Relaxed structures from a DFT study of gaseous SiFBr; name: bromofluorosilylene

They can include metastable forms and fragments. An ion may have rearranged or come apart. Learned potentials proposed many of the starting structures.

The neutral form of SiFBr (1 Br, 1 F and 1 Si atoms, singlet), relaxed in ωB97X-D3(BJ):
3
pbc="F F F"
Si -0.744 0.385 -0.006
F 0.224 0.562 -1.276
Br 0.52 -0.946 1.282

The cation of SiFBr (1 Br, 1 F and 1 Si atoms, charge +1, doublet), relaxed in ωB97X-D3(BJ):
3
pbc="F F F"
Si -0.572 0.221 0.12
F -0.226 0.781 -1.282
Br 0.799 -1.002 1.162

The anion of SiFBr (1 Br, 1 F and 1 Si atoms, charge -1, doublet), relaxed in ωB97X-D3(BJ):
3
pbc="F F F"
Si -0.823 0.423 -0.027
F 0.237 0.579 -1.315
Br 0.586 -1.001 1.343
